Relaxed structures: Cr(110) on La2SiO5(100) (X1 oxyorthosilicate structure)

The metal film is strained to fit the substrate, and the learned potential PET-MAD placed it. DFT then relaxed the substrate's upper half and the film's two nearest planes, with the rest of the film rigid.

The interface (72 Cr, 16 La, 40 O and 8 Si atoms), relaxed in r2SCAN+rVV10:
136
Lattice="0 7.0313 0 -14.9259 0 0 0 0 26.1677" pbc="T T F"
O -14.473 2.082 5.517
O -7.01 2.082 5.517
O -9.521 3.376 5.5
O -2.059 3.376 5.5
O -11.643 5.598 5.518
O -4.18 5.598 5.518
O -9.131 6.892 5.501
O -1.668 6.892 5.501
La -11.868 3.272 5.561
La -4.406 3.272 5.561
La -14.246 6.788 5.561
La -6.784 6.788 5.561
Si -8.054 3.193 6.141
Si -0.591 3.193 6.141
Si -10.6 6.709 6.142
Si -3.137 6.709 6.142
O -11.616 1.001 6.192
O -4.153 1.001 6.192
O -14.501 4.517 6.192
O -7.038 4.517 6.192
O -8.333 2.943 7.774
O -0.87 2.943 7.774
O -12.096 3.306 7.823
O -4.633 3.306 7.823
O -10.321 6.459 7.774
O -2.858 6.459 7.774
O -14.023 6.822 7.823
O -6.56 6.822 7.823
La -12.117 0.99 8.697
La -4.654 0.99 8.697
La -14.003 4.506 8.697
La -6.54 4.506 8.697
La -10.221 4.276 8.913
La -2.758 4.276 8.913
La -8.462 0.713 8.953
La -0.999 0.713 8.953
O -8.348 5.41 9.68
O -0.885 5.41 9.68
O -10.344 1.99 9.817
O -2.881 1.99 9.817
O -12.259 5.853 9.992
O -4.796 5.853 9.992
O -13.869 2.413 10.352
O -6.406 2.413 10.352
O -7.888 0.511 11.251
O -0.425 0.511 11.251
O -10.453 4.688 11.373
O -2.99 4.688 11.373
Si -11.778 5.657 11.562
Si -4.316 5.657 11.562
Si -14.624 1.88 11.729
Si -7.161 1.88 11.729
La -11.003 2.396 12.121
La -3.54 2.396 12.121
La -8.062 5.315 12.085
La -0.599 5.315 12.085
O -11.422 0.027 12.3
O -3.96 0.027 12.3
O -8.328 2.881 12.312
O -0.865 2.881 12.312
O -12.918 4.81 12.372
O -5.455 4.81 12.372
O -13.578 1.631 12.966
O -6.115 1.631 12.966
Cr -12.635 4.918 14.42
Cr -5.172 4.918 14.42
Cr -11.639 0.25 14.465
Cr -4.177 0.25 14.465
Cr -8.474 2.682 14.459
Cr -1.011 2.682 14.459
Cr -14.244 0.337 14.612
Cr -6.781 0.337 14.612
Cr -13.286 2.624 14.7
Cr -5.823 2.624 14.7
Cr -9.221 0.282 14.793
Cr -1.758 0.282 14.793
Cr -10.081 4.94 14.807
Cr -2.618 4.94 14.807
Cr -10.869 2.637 14.939
Cr -3.406 2.637 14.939
Cr -7.608 5.012 14.925
Cr -0.145 5.012 14.925
Cr -12.567 1.461 16.832
Cr -7.568 1.502 16.801
Cr -5.104 1.461 16.832
Cr -0.105 1.502 16.801
Cr -14.203 3.815 16.829
Cr -6.74 3.815 16.829
Cr -13.357 6.186 16.801
Cr -10.926 6.15 16.818
Cr -5.894 6.186 16.801
Cr -3.463 6.15 16.818
Cr -10.06 1.466 16.86
Cr -2.597 1.466 16.86
Cr -11.755 3.825 16.865
Cr -9.24 3.821 16.889
Cr -4.292 3.825 16.865
Cr -1.777 3.821 16.889
Cr -8.398 6.186 16.869
Cr -0.935 6.186 16.869
Cr -14.214 0.308 18.953
Cr -11.727 0.308 18.953
Cr -9.239 0.308 18.953
Cr -6.751 0.308 18.953
Cr -4.264 0.308 18.953
Cr -1.776 0.308 18.953
Cr -13.385 2.652 18.953
Cr -10.898 2.652 18.953
Cr -8.41 2.652 18.953
Cr -5.922 2.652 18.953
Cr -3.435 2.652 18.953
Cr -0.947 2.652 18.953
Cr -12.556 4.995 18.953
Cr -10.068 4.995 18.953
Cr -7.581 4.995 18.953
Cr -5.093 4.995 18.953
Cr -2.605 4.995 18.953
Cr -0.118 4.995 18.953
Cr -12.556 1.48 21.035
Cr -10.068 1.48 21.035
Cr -7.581 1.48 21.035
Cr -5.093 1.48 21.035
Cr -2.605 1.48 21.035
Cr -0.118 1.48 21.035
Cr -14.214 3.824 21.035
Cr -11.727 3.824 21.035
Cr -9.239 3.824 21.035
Cr -6.751 3.824 21.035
Cr -4.264 3.824 21.035
Cr -1.776 3.824 21.035
Cr -13.385 6.167 21.035
Cr -10.898 6.167 21.035
Cr -8.41 6.167 21.035
Cr -5.922 6.167 21.035
Cr -3.435 6.167 21.035
Cr -0.947 6.167 21.035

The substrate's slab alone (16 La, 40 O and 8 Si atoms), relaxed in r2SCAN+rVV10:
64
Lattice="0 7.0313 0 -14.9259 0 0 0 0 26.1677" pbc="T T F"
O -14.473 2.082 5.517
O -7.01 2.082 5.517
O -9.521 3.376 5.5
O -2.059 3.376 5.5
O -11.643 5.598 5.518
O -4.18 5.598 5.518
O -9.131 6.892 5.501
O -1.668 6.892 5.501
La -11.868 3.272 5.561
La -4.406 3.272 5.561
La -14.246 6.788 5.561
La -6.784 6.788 5.561
Si -8.054 3.193 6.141
Si -0.591 3.193 6.141
Si -10.6 6.709 6.142
Si -3.137 6.709 6.142
O -11.616 1.001 6.192
O -4.153 1.001 6.192
O -14.501 4.517 6.192
O -7.038 4.517 6.192
O -8.333 2.943 7.774
O -0.87 2.943 7.774
O -12.096 3.306 7.823
O -4.633 3.306 7.823
O -10.321 6.459 7.774
O -2.858 6.459 7.774
O -14.023 6.822 7.823
O -6.56 6.822 7.823
La -12.117 0.99 8.697
La -4.654 0.99 8.697
La -14.003 4.506 8.697
La -6.54 4.506 8.697
La -8.4 0.771 8.993
La -0.937 0.771 8.993
La -10.256 4.287 8.993
La -2.793 4.287 8.993
O -10.302 1.939 9.839
O -2.839 1.939 9.839
O -8.354 5.455 9.84
O -0.891 5.455 9.84
O -14.054 2.285 9.889
O -6.591 2.285 9.889
O -12.064 5.801 9.889
O -4.602 5.801 9.889
O -7.891 0.739 11.488
O -0.429 0.739 11.488
Si -14.332 2.057 11.528
Si -6.869 2.057 11.528
O -10.765 4.254 11.488
O -3.302 4.254 11.488
Si -11.788 5.573 11.527
Si -4.325 5.573 11.527
La -10.529 1.978 12.107
La -3.066 1.978 12.107
O -7.908 3.179 12.134
O -0.445 3.179 12.134
La -8.128 5.493 12.108
La -0.665 5.493 12.108
O -10.749 6.694 12.134
O -3.286 6.694 12.134
O -12.87 1.883 12.179
O -5.407 1.883 12.179
O -13.25 5.398 12.178
O -5.787 5.398 12.178

The strained film alone (72 Cr atoms), relaxed in r2SCAN+rVV10:
72
Lattice="0 7.0313 0 -14.9259 0 0 0 0 26.1677" pbc="T T F"
Cr -14.293 0.199 14.261
Cr -11.805 0.199 14.261
Cr -9.318 0.199 14.261
Cr -6.83 0.199 14.261
Cr -4.342 0.199 14.261
Cr -1.855 0.199 14.261
Cr -13.464 2.543 14.261
Cr -10.976 2.543 14.261
Cr -8.488 2.543 14.261
Cr -6.001 2.543 14.261
Cr -3.513 2.543 14.261
Cr -1.026 2.543 14.261
Cr -12.635 4.886 14.261
Cr -10.147 4.886 14.261
Cr -7.659 4.886 14.261
Cr -5.172 4.886 14.261
Cr -2.684 4.886 14.261
Cr -0.196 4.886 14.261
Cr -12.635 1.371 16.362
Cr -10.147 1.371 16.362
Cr -7.66 1.371 16.362
Cr -5.172 1.371 16.362
Cr -2.684 1.371 16.362
Cr -0.197 1.371 16.362
Cr -14.293 3.715 16.362
Cr -11.806 3.715 16.362
Cr -9.318 3.715 16.362
Cr -6.83 3.715 16.362
Cr -4.343 3.715 16.362
Cr -1.855 3.715 16.362
Cr -13.464 6.059 16.362
Cr -10.976 6.059 16.362
Cr -8.489 6.059 16.362
Cr -6.001 6.059 16.362
Cr -3.514 6.059 16.362
Cr -1.026 6.059 16.362
Cr -14.293 0.199 18.468
Cr -11.806 0.199 18.468
Cr -9.318 0.199 18.468
Cr -6.83 0.199 18.468
Cr -4.343 0.199 18.468
Cr -1.855 0.199 18.468
Cr -13.464 2.543 18.468
Cr -10.976 2.543 18.468
Cr -8.489 2.543 18.468
Cr -6.001 2.543 18.468
Cr -3.514 2.543 18.468
Cr -1.026 2.543 18.468
Cr -12.635 4.887 18.468
Cr -10.147 4.887 18.468
Cr -7.66 4.887 18.468
Cr -5.172 4.887 18.468
Cr -2.684 4.887 18.468
Cr -0.197 4.887 18.468
Cr -12.635 1.371 20.55
Cr -10.147 1.371 20.55
Cr -7.66 1.371 20.55
Cr -5.172 1.371 20.55
Cr -2.684 1.371 20.55
Cr -0.197 1.371 20.55
Cr -14.293 3.715 20.55
Cr -11.806 3.715 20.55
Cr -9.318 3.715 20.55
Cr -6.83 3.715 20.55
Cr -4.343 3.715 20.55
Cr -1.855 3.715 20.55
Cr -13.464 6.059 20.55
Cr -10.976 6.059 20.55
Cr -8.489 6.059 20.55
Cr -6.001 6.059 20.55
Cr -3.514 6.059 20.55
Cr -1.026 6.059 20.55
